Relaxed structures: Fm-3m KCl(100) on I-42d ZnSnSb2(100)

4 cells of KCl(100) on 1 of ZnSnSb2(100), with [001] along [010]; the film is strained by +1.1% and +0.8% in the plane and +0.0% along its normal. The learned potential PET-MAD placed the film on the substrate, for up to three pairs of terminations. DFT then relaxed up to 6 Å on each side of the interface, with the rest of the substrate held and the rest of the film rigid, and the same atoms of each slab alone.

The interface (24 Cl, 24 K, 28 Sb, 14 Sn and 14 Zn atoms), relaxed in r2SCAN+rVV10:
104
Lattice="6.2872 0 0 0 12.6159 0 0 0 56" pbc="T T F"
Sb 1.197 2.341 7.44
Sb 5.503 4.49 7.481
Sn 3.279 3.416 9.115
Sn 0.525 6.521 9.185
Zn 0.417 0.639 9.272
Zn 2.335 8.564 9.565
Sb 1.504 11.023 10.355
Sb 4.619 7.722 10.608
Sb 4.748 1.572 10.69
Sb 1.657 4.729 11.026
Zn 6.251 3.111 12.227
Sn 6.218 9.465 12.183
Sn 3.087 12.535 12.225
Zn 3.195 6.328 12.312
Sb 4.715 4.731 13.644
Sb 1.404 1.577 13.812
Sb 1.74 7.885 13.812
Sb 4.715 11.039 13.98
Zn 0 0 15.384
Sn 3.144 3.154 15.384
Sn 0 6.308 15.384
Zn 3.144 9.462 15.384
Sb 1.572 11.039 16.787
Sb 4.884 1.577 16.956
Sb 4.547 7.885 16.956
Sb 1.572 4.731 17.124
Sn 3.144 0 18.527
Zn 0 3.154 18.527
Zn 3.144 6.308 18.527
Sn 0 9.462 18.527
Sb 4.715 4.731 19.931
Sb 1.404 1.577 20.099
Sb 1.74 7.885 20.099
Sb 4.715 11.039 20.267
Zn 0 0 21.671
Sn 3.144 3.154 21.671
Sn 0 6.308 21.671
Zn 3.144 9.462 21.671
Sb 1.572 11.039 23.074
Sb 4.884 1.577 23.243
Sb 4.547 7.885 23.243
Sb 1.572 4.731 23.411
Zn 3.075 6.343 24.742
Zn 0.023 3.122 24.832
Sn 3.206 12.523 24.828
Sn 0.076 9.465 24.861
Sb 4.629 4.753 26.039
Sb 1.537 1.566 26.35
Sb 1.666 7.729 26.459
Sb 4.777 10.997 26.707
Zn 3.928 8.563 27.521
Zn 5.868 0.607 27.738
Sn 2.991 3.414 27.923
Sn 5.771 6.535 27.89
Sb 5.089 2.316 29.551
Sb 0.751 4.466 29.557
Cl 4.696 5.296 32.931
Cl 1.55 8.448 32.921
Cl 4.682 11.582 32.929
Cl 1.529 2.128 32.957
K 1.562 5.291 33.024
K 4.695 8.437 32.981
K 1.538 11.605 32.967
K 4.666 2.131 33.078
K 1.535 2.131 36.079
Cl 4.678 2.133 36.115
Cl 1.541 5.287 36.088
K 4.686 5.289 36.07
K 1.542 8.443 36.059
Cl 4.684 8.439 36.067
Cl 1.537 11.595 36.061
K 4.681 11.591 36.062
Cl 1.533 2.134 39.189
K 4.677 2.134 39.189
K 1.533 5.287 39.189
Cl 4.677 5.287 39.189
Cl 1.533 8.441 39.189
K 4.677 8.441 39.189
K 1.533 11.595 39.189
Cl 4.677 11.595 39.189
K 1.533 2.134 42.311
Cl 4.677 2.134 42.311
Cl 1.533 5.287 42.311
K 4.677 5.287 42.311
K 1.533 8.441 42.311
Cl 4.677 8.441 42.311
Cl 1.533 11.595 42.311
K 4.677 11.595 42.311
Cl 1.529 2.132 45.433
K 4.689 2.142 45.435
K 1.546 5.296 45.435
Cl 4.673 5.286 45.433
Cl 1.529 8.44 45.433
K 4.689 8.45 45.435
K 1.546 11.604 45.435
Cl 4.673 11.594 45.433
K 1.536 2.134 48.532
K 4.679 5.288 48.532
K 1.536 8.442 48.532
K 4.679 11.596 48.532
Cl 4.679 2.132 48.55
Cl 1.535 5.286 48.55
Cl 4.679 8.44 48.55
Cl 1.535 11.594 48.55

The strained slab of Fm-3m KCl(100) alone (24 Cl and 24 K atoms), relaxed in r2SCAN+rVV10:
48
Lattice="6.2872 0 0 0 12.6159 0 0 0 28.8" pbc="T T F"
Cl 1.533 2.145 6.61
K 4.673 2.143 6.641
K 1.539 5.299 6.633
Cl 4.679 5.295 6.608
Cl 1.537 8.45 6.606
K 4.683 8.451 6.633
K 1.538 11.604 6.629
Cl 4.68 11.605 6.604
K 1.534 2.137 9.719
Cl 4.676 2.138 9.718
Cl 1.533 5.291 9.716
K 4.681 5.292 9.715
K 1.532 8.444 9.715
Cl 4.675 8.444 9.716
Cl 1.533 11.6 9.714
K 4.681 11.599 9.712
Cl 1.528 2.134 12.835
K 4.671 2.134 12.835
K 1.528 5.288 12.835
Cl 4.671 5.288 12.835
Cl 1.528 8.442 12.835
K 4.671 8.442 12.835
K 1.528 11.596 12.835
Cl 4.671 11.596 12.835
K 1.528 2.134 15.957
Cl 4.671 2.134 15.957
Cl 1.528 5.288 15.957
K 4.671 5.288 15.957
K 1.528 8.442 15.957
Cl 4.671 8.442 15.957
Cl 1.528 11.596 15.957
K 4.671 11.596 15.957
Cl 1.524 2.133 19.079
K 4.683 2.143 19.081
K 1.54 5.297 19.081
Cl 4.667 5.287 19.079
Cl 1.524 8.441 19.079
K 4.683 8.451 19.081
K 1.54 11.605 19.081
Cl 4.667 11.595 19.079
K 1.53 2.135 22.178
Cl 4.673 2.133 22.196
Cl 1.529 5.287 22.196
K 4.674 5.289 22.178
K 1.53 8.443 22.178
Cl 4.673 8.441 22.196
Cl 1.529 11.595 22.196
K 4.674 11.597 22.178
